Relaxed surfaces of VGaGe14O32 (Cmmm)

Miller indices refer to the conventional cell with roughly a = 12.5 Å, b = 12.5 Å, c = 5.7 Å. A slab's termination, or an adsorbate's site, needn't be the most stable one. Unless it was free, the lattice is the bulk crystal's, which may come from another functional.

A (110) slab (2 Ga, 28 Ge, 64 O and 2 V atoms), relaxed in r2SCAN+rVV10 with the first 48 atoms held:
96
Lattice="5.7365 0 0 0 8.8273 0 0 0 31.7474" pbc="T T F"
O 1.438 3.564 11.72
O 4.299 3.564 11.72
O 1.434 7.979 11.712
O 4.302 7.979 11.712
Ge 0 0.004 12.573
Ge 2.868 0.004 12.573
Ge 0 4.418 12.573
Ge 2.868 4.418 12.573
O 1.434 0.857 13.434
O 4.302 0.857 13.434
O 1.438 5.272 13.426
O 4.299 5.272 13.426
O 0 3.075 13.917
O 2.868 3.08 13.912
O 0 7.455 13.887
O 2.868 7.486 13.932
Ge 1.442 2.22 14.773
Ge 4.294 2.22 14.773
Ge 1.428 6.611 14.764
Ge 4.309 6.611 14.764
O 0 1.372 15.621
O 2.868 1.373 15.62
O 0 5.734 15.609
O 2.868 5.779 15.64
O 1.434 3.56 16.135
O 4.302 3.56 16.135
O 1.343 7.955 16.107
O 4.393 7.955 16.107
V 0 0.008 16.987
Ga 2.868 0.008 16.987
Ge 0 4.422 16.987
Ge 2.868 4.422 16.987
O 1.434 5.283 17.839
O 4.302 5.283 17.839
O 1.343 0.888 17.866
O 4.393 0.888 17.866
O 2.868 3.065 18.333
O 0 3.11 18.364
O 0 7.471 18.352
O 2.868 7.47 18.353
Ge 1.428 2.233 19.21
Ge 4.309 2.233 19.21
Ge 1.442 6.624 19.201
Ge 4.294 6.624 19.201
O 2.868 1.358 20.042
O 0 1.388 20.087
O 0 5.768 20.057
O 2.868 5.763 20.062
O 1.434 3.816 7.206
O 4.302 3.816 7.206
O 1.356 8.262 7.221
O 4.381 8.262 7.221
V 0 8.68 8.125
Ge 0 4.332 8.184
Ge 2.868 4.338 8.182
Ga 2.868 0.073 8.3
O 1.375 1.072 8.938
O 4.362 1.072 8.938
O 1.432 5.429 8.94
O 4.305 5.429 8.94
O 0 7.534 9.513
O 0 3.187 9.594
O 2.868 3.151 9.565
O 2.868 7.519 9.573
Ge 1.425 2.218 10.366
Ge 4.311 2.218 10.366
Ge 1.455 6.615 10.376
Ge 4.282 6.615 10.376
O 0 1.369 11.241
O 2.868 1.35 11.205
O 0 5.782 11.215
O 2.868 5.752 11.235
O 1.43 7.986 20.547
O 4.306 7.986 20.547
O 1.439 3.571 20.562
O 4.297 3.571 20.562
Ge 0 0.013 21.404
Ge 2.868 0.008 21.397
Ge 0 4.425 21.409
Ge 2.868 4.426 21.416
O 1.439 0.927 22.22
O 4.298 0.927 22.22
O 1.432 5.342 22.228
O 4.304 5.342 22.228
O 0 3.21 22.823
O 2.868 3.215 22.83
O 0 7.63 22.821
O 2.868 7.624 22.813
Ge 1.435 2.132 23.599
Ge 4.302 2.132 23.599
Ge 1.434 6.555 23.6
Ge 4.303 6.555 23.6
O 0 1.604 24.566
O 2.868 1.604 24.568
O 0 6.033 24.571
O 2.868 6.036 24.572

A (010) slab (2 Ga, 28 Ge, 64 O and 2 V atoms), relaxed in r2SCAN+rVV10 with the first 40 atoms held:
96
Lattice="5.7365 0 0 0 12.4779 0 0 0 26.383" pbc="T T F"
Ge 0 0 11.614
Ge 2.868 0 11.614
O 0 1.9 11.614
O 2.868 1.892 11.614
Ge 1.442 3.109 11.614
Ge 4.294 3.109 11.614
O 0 4.309 11.614
O 2.868 4.307 11.614
V 0 6.239 11.614
Ga 2.868 6.239 11.614
O 0 8.169 11.614
O 2.868 8.171 11.614
Ge 1.442 9.368 11.614
Ge 4.294 9.368 11.614
O 0 10.578 11.614
O 2.868 10.586 11.614
O 1.438 0 12.821
O 4.299 0 12.821
O 1.343 6.239 12.858
O 4.393 6.239 12.858
O 1.434 3.126 13.525
O 4.302 3.126 13.525
O 1.434 9.352 13.525
O 4.302 9.352 13.525
Ge 1.428 0 14.714
Ge 4.309 0 14.714
O 0 1.218 14.691
O 2.868 1.208 14.745
Ge 0 3.119 14.736
Ge 2.868 3.119 14.736
O 2.868 5.031 14.728
O 2.868 7.447 14.728
Ge 0 9.358 14.736
Ge 2.868 9.358 14.736
O 0 11.26 14.691
O 2.868 11.27 14.745
O 0 5.021 14.782
Ge 1.428 6.239 14.759
Ge 4.309 6.239 14.759
O 0 7.457 14.782
O 1.438 3.106 7.265
O 4.299 3.106 7.265
O 1.438 9.372 7.265
O 4.299 9.372 7.265
O 0 1.155 8.347
Ge 0 3.12 8.335
Ge 2.868 3.121 8.343
O 0 5.08 8.278
O 2.868 5.083 8.332
O 0 7.398 8.278
O 2.868 7.395 8.332
Ge 0 9.358 8.335
Ge 2.868 9.357 8.343
O 0 11.322 8.347
O 2.868 1.156 8.354
O 2.868 11.322 8.354
Ge 1.434 0 8.6
Ge 4.303 0 8.6
Ge 1.427 6.239 8.568
Ge 4.309 6.239 8.568
O 1.429 3.127 9.71
O 4.308 3.127 9.71
O 1.429 9.351 9.71
O 4.308 9.351 9.71
O 1.433 0 10.405
O 4.304 0 10.405
O 1.363 6.239 10.365
O 4.374 6.239 10.365
O 1.437 3.108 15.953
O 4.3 3.108 15.953
O 1.437 9.37 15.953
O 4.3 9.37 15.953
O 1.372 0 16.59
O 4.364 0 16.59
O 1.44 6.239 16.651
O 4.297 6.239 16.651
Ga 2.868 0 17.777
Ge 1.439 3.127 17.757
Ge 4.297 3.127 17.757
Ge 1.439 9.351 17.757
Ge 4.297 9.351 17.757
O 0 1.984 18.048
O 0 4.285 17.994
O 2.868 4.29 17.996
Ge 0 6.239 18.015
Ge 2.868 6.239 18.017
O 0 8.193 17.994
O 2.868 8.188 17.996
O 0 10.494 18.048
V 0 0 18.114
O 2.868 1.974 18.064
O 2.868 10.504 18.064
O 1.357 0 19.078
O 4.38 0 19.078
O 1.433 6.239 19.093
O 4.304 6.239 19.093

A (100) slab (2 Ga, 28 Ge, 64 O and 2 V atoms), relaxed in r2SCAN+rVV10 with the first 40 atoms held:
96
Lattice="5.7365 0 0 0 12.4894 0 0 0 26.3636" pbc="T T F"
V 0 0 11.627
Ga 2.868 0 11.627
O 1.343 1.244 11.627
O 4.393 1.244 11.627
Ge 1.428 3.145 11.627
Ge 4.309 3.145 11.627
O 1.438 5.037 11.627
O 4.299 5.037 11.627
Ge 0 6.245 11.627
Ge 2.868 6.245 11.627
O 1.438 7.452 11.627
O 4.299 7.452 11.627
Ge 1.428 9.345 11.627
Ge 4.309 9.345 11.627
O 1.343 11.245 11.627
O 4.393 11.245 11.627
O 2.868 3.114 12.835
O 0 3.168 12.845
O 0 9.322 12.845
O 2.868 9.375 12.835
O 0 6.245 13.527
O 2.868 6.245 13.519
O 0 0 13.557
O 2.868 0 13.559
O 1.434 1.911 14.74
O 4.302 1.911 14.74
Ge 0 3.122 14.746
Ge 2.868 3.122 14.746
Ge 1.442 6.245 14.736
Ge 4.294 6.245 14.736
Ge 0 9.367 14.746
Ge 2.868 9.367 14.746
O 1.434 10.579 14.74
O 4.302 10.579 14.74
Ge 1.442 0 14.756
Ge 4.294 0 14.756
O 1.434 4.334 14.753
O 4.302 4.334 14.753
O 1.434 8.155 14.753
O 4.302 8.155 14.753
O 2.868 0 7.228
O 0 0 7.281
O 0 6.245 7.283
O 2.868 6.245 7.279
Ge 1.453 0 8.331
Ge 4.284 0 8.331
O 1.438 4.277 8.347
O 4.299 4.277 8.347
O 1.438 8.213 8.347
O 4.299 8.213 8.347
O 1.431 1.963 8.36
O 4.305 1.963 8.36
Ge 1.435 6.245 8.355
Ge 4.301 6.245 8.355
O 1.431 10.526 8.36
O 4.305 10.526 8.36
Ge 0 3.128 8.607
Ge 2.868 3.12 8.613
Ge 0 9.362 8.607
Ge 2.868 9.369 8.613
O 0 0 9.73
O 2.868 0 9.672
O 0 6.245 9.724
O 2.868 6.245 9.722
O 2.868 3.115 10.418
O 0 3.173 10.407
O 0 9.317 10.407
O 2.868 9.374 10.418
O 0 6.245 15.947
O 2.868 6.245 15.93
O 0 0 15.969
O 2.868 0 15.974
O 0 3.095 16.649
O 0 9.394 16.649
O 2.868 3.131 16.652
O 2.868 9.359 16.652
V 0 6.245 17.728
Ge 0 0 17.773
Ge 2.868 0 17.777
Ga 2.868 6.245 17.803
O 1.439 1.155 18.026
O 4.298 1.155 18.026
Ge 1.428 3.117 18.022
Ge 4.309 3.117 18.022
O 1.348 5.068 18.026
O 4.388 5.068 18.026
O 1.348 7.421 18.026
O 4.388 7.421 18.026
Ge 1.428 9.373 18.022
Ge 4.309 9.373 18.022
O 1.439 11.334 18.026
O 4.298 11.334 18.026
O 0 3.065 19.108
O 2.868 3.143 19.092
O 2.868 9.347 19.092
O 0 9.424 19.108

A (110) slab (3 Ga, 42 Ge, 96 O and 3 V atoms), relaxed in r2SCAN+rVV10 with the first 56 atoms held:
144
Lattice="5.7365 0 0 0 8.8273 0 0 0 40.5747" pbc="T T F"
O 0 1.372 15.621
O 2.868 1.373 15.62
O 0 5.734 15.609
O 2.868 5.779 15.64
O 1.434 3.56 16.135
O 4.302 3.56 16.135
O 1.343 7.955 16.107
O 4.393 7.955 16.107
V 0 0.008 16.987
Ga 2.868 0.008 16.987
Ge 0 4.422 16.987
Ge 2.868 4.422 16.987
O 1.434 5.283 17.839
O 4.302 5.283 17.839
O 1.343 0.888 17.866
O 4.393 0.888 17.866
O 2.868 3.065 18.333
O 0 3.11 18.364
O 0 7.471 18.352
O 2.868 7.47 18.353
Ge 1.428 2.233 19.21
Ge 4.309 2.233 19.21
Ge 1.442 6.624 19.201
Ge 4.294 6.624 19.201
O 2.868 1.358 20.042
O 0 1.388 20.087
O 0 5.768 20.057
O 2.868 5.763 20.062
O 1.438 3.572 20.547
O 4.299 3.572 20.547
O 1.434 7.987 20.539
O 4.302 7.987 20.539
Ge 0 0.012 21.4
Ge 2.868 0.012 21.4
Ge 0 4.426 21.4
Ge 2.868 4.426 21.4
O 1.434 0.865 22.261
O 4.302 0.865 22.261
O 1.438 5.28 22.254
O 4.299 5.28 22.254
O 0 3.083 22.744
O 2.868 3.089 22.739
O 0 7.463 22.714
O 2.868 7.494 22.759
Ge 1.442 2.228 23.6
Ge 4.294 2.228 23.6
Ge 1.428 6.619 23.591
Ge 4.309 6.619 23.591
O 0 1.38 24.449
O 2.868 1.381 24.448
O 0 5.742 24.437
O 2.868 5.787 24.467
O 1.343 7.963 24.935
O 4.393 7.963 24.935
O 1.434 3.568 24.962
O 4.302 3.568 24.962
O 1.434 3.81 7.208
O 4.302 3.81 7.208
O 1.356 8.261 7.222
O 4.381 8.261 7.222
V 0 8.679 8.126
Ge 0 4.332 8.183
Ge 2.868 4.338 8.182
Ga 2.868 0.072 8.301
O 1.376 1.075 8.935
O 4.361 1.075 8.935
O 1.432 5.431 8.936
O 4.305 5.431 8.936
O 0 7.533 9.513
O 0 3.192 9.598
O 2.868 3.157 9.572
O 2.868 7.519 9.576
Ge 1.424 2.219 10.365
Ge 4.312 2.219 10.365
Ge 1.454 6.612 10.377
Ge 4.282 6.612 10.377
O 2.868 1.348 11.2
O 0 1.366 11.235
O 2.868 5.741 11.23
O 0 5.772 11.209
O 1.434 3.552 11.735
O 4.303 3.552 11.735
O 1.429 7.973 11.714
O 4.307 7.973 11.714
Ge 0 0.01 12.571
Ge 2.868 0.009 12.566
Ge 0 4.413 12.573
Ge 2.868 4.407 12.575
O 1.435 0.862 13.427
O 4.302 0.862 13.427
O 1.436 5.277 13.42
O 4.3 5.277 13.42
O 0 3.077 13.925
O 2.868 3.083 13.92
O 0 7.46 13.888
O 2.868 7.49 13.93
Ge 1.442 2.221 14.775
Ge 4.295 2.221 14.775
Ge 1.428 6.612 14.762
Ge 4.309 6.612 14.762
V 0 0.017 25.815
Ga 2.868 0.016 25.815
Ge 0 4.431 25.813
Ge 2.868 4.431 25.813
O 1.343 0.902 26.689
O 4.393 0.902 26.689
O 1.434 5.294 26.662
O 4.302 5.294 26.662
O 0 3.127 27.2
O 2.868 3.081 27.168
O 0 7.481 27.184
O 2.868 7.481 27.188
Ge 1.428 2.243 28.038
Ge 4.308 2.243 28.038
Ge 1.442 6.626 28.03
Ge 4.295 6.626 28.03
O 0 1.392 28.904
O 2.868 1.356 28.853
O 0 5.765 28.878
O 2.868 5.762 28.887
O 1.44 3.572 29.398
O 4.297 3.572 29.398
O 1.429 7.988 29.377
O 4.307 7.988 29.377
Ge 0 0.021 30.228
Ge 2.868 0.015 30.22
Ge 0 4.43 30.239
Ge 2.868 4.433 30.248
O 1.439 0.938 31.04
O 4.297 0.938 31.04
O 1.432 5.351 31.055
O 4.305 5.351 31.055
O 0 7.642 31.649
O 2.868 7.635 31.64
O 0 3.219 31.657
O 2.868 3.224 31.664
Ge 1.435 2.136 32.426
Ge 4.302 2.136 32.426
Ge 1.434 6.567 32.427
Ge 4.303 6.567 32.427
O 0 1.602 33.39
O 2.868 1.602 33.393
O 0 6.043 33.398
O 2.868 6.046 33.399
